Relaxed crystal structures

Li2NiSi2 (I41/amd), relaxed in r2SCAN:
{"group": "I4_1/amd", "origin": 2, "cell": {"a": 3.913, "c": 17.004}, "sites": [["Li", "8e", 0, 0.25, 0.0441], ["Ni", "4a", 0, 0.75, 0.125], ["Si", "8e", 0, 0.25, 0.1977]]}

Li2CuSi2 (I41/amd), relaxed in r2SCAN:
{"group": "I4_1/amd", "origin": 2, "cell": {"a": 3.977, "c": 17.387}, "sites": [["Li", "8e", 0, 0.25, 0.0488], ["Cu", "4a", 0, 0.75, 0.125], ["Si", "8e", 0, 0.25, 0.2044]]}

Li3Si2 (I41/amd), relaxed in r2SCAN:
{"group": "I4_1/amd", "origin": 2, "cell": {"a": 3.89, "c": 20.952}, "sites": [["Li", "8e", 0, 0.25, 0.0463], ["Li", "4a", 0, 0.75, 0.125], ["Si", "8e", 0, 0.25, 0.2139]]}

Li2PtSi2 (I41/amd), relaxed in r2SCAN:
{"group": "I4_1/amd", "origin": 2, "cell": {"a": 4.069, "c": 17.471}, "sites": [["Li", "8e", 0, 0.25, 0.0416], ["Pt", "4a", 0, 0.75, 0.125], ["Si", "8e", 0, 0.25, 0.2004]]}

Li2Ni2Si (I41/amd), relaxed in r2SCAN:
{"group": "I4_1/amd", "origin": 2, "cell": {"a": 3.838, "c": 17.264}, "sites": [["Li", "8e", 0, 0.25, 0.0424], ["Si", "4a", 0, 0.75, 0.125], ["Ni", "8e", 0, 0.25, 0.1959]]}

Li3Ni2 (I41/amd), relaxed in r2SCAN:
{"group": "I4_1/amd", "origin": 2, "cell": {"a": 3.983, "c": 17.325}, "sites": [["Li", "8e", 0, 0.25, 0.0532], ["Li", "4a", 0, 0.75, 0.125], ["Ni", "8e", 0, 0.25, 0.2212]]}

Li2RhSi2 (I41/amd), relaxed in r2SCAN:
{"group": "I4_1/amd", "origin": 2, "cell": {"a": 3.992, "c": 17.668}, "sites": [["Li", "8e", 0, 0.25, 0.0401], ["Rh", "4a", 0, 0.75, 0.125], ["Si", "8e", 0, 0.25, 0.1979]]}

Li2PdSi2 (I41/amd), relaxed in r2SCAN:
{"group": "I4_1/amd", "origin": 2, "cell": {"a": 4.047, "c": 17.699}, "sites": [["Li", "8e", 0, 0.25, 0.0446], ["Pd", "4a", 0, 0.75, 0.125], ["Si", "8e", 0, 0.25, 0.2035]]}

Li2ZnSi2 (I41/amd), relaxed in r2SCAN:
{"group": "I4_1/amd", "origin": 2, "cell": {"a": 4.111, "c": 17.541}, "sites": [["Li", "8e", 0, 0.25, 0.0487], ["Zn", "4a", 0, 0.75, 0.125], ["Si", "8e", 0, 0.25, 0.2059]]}
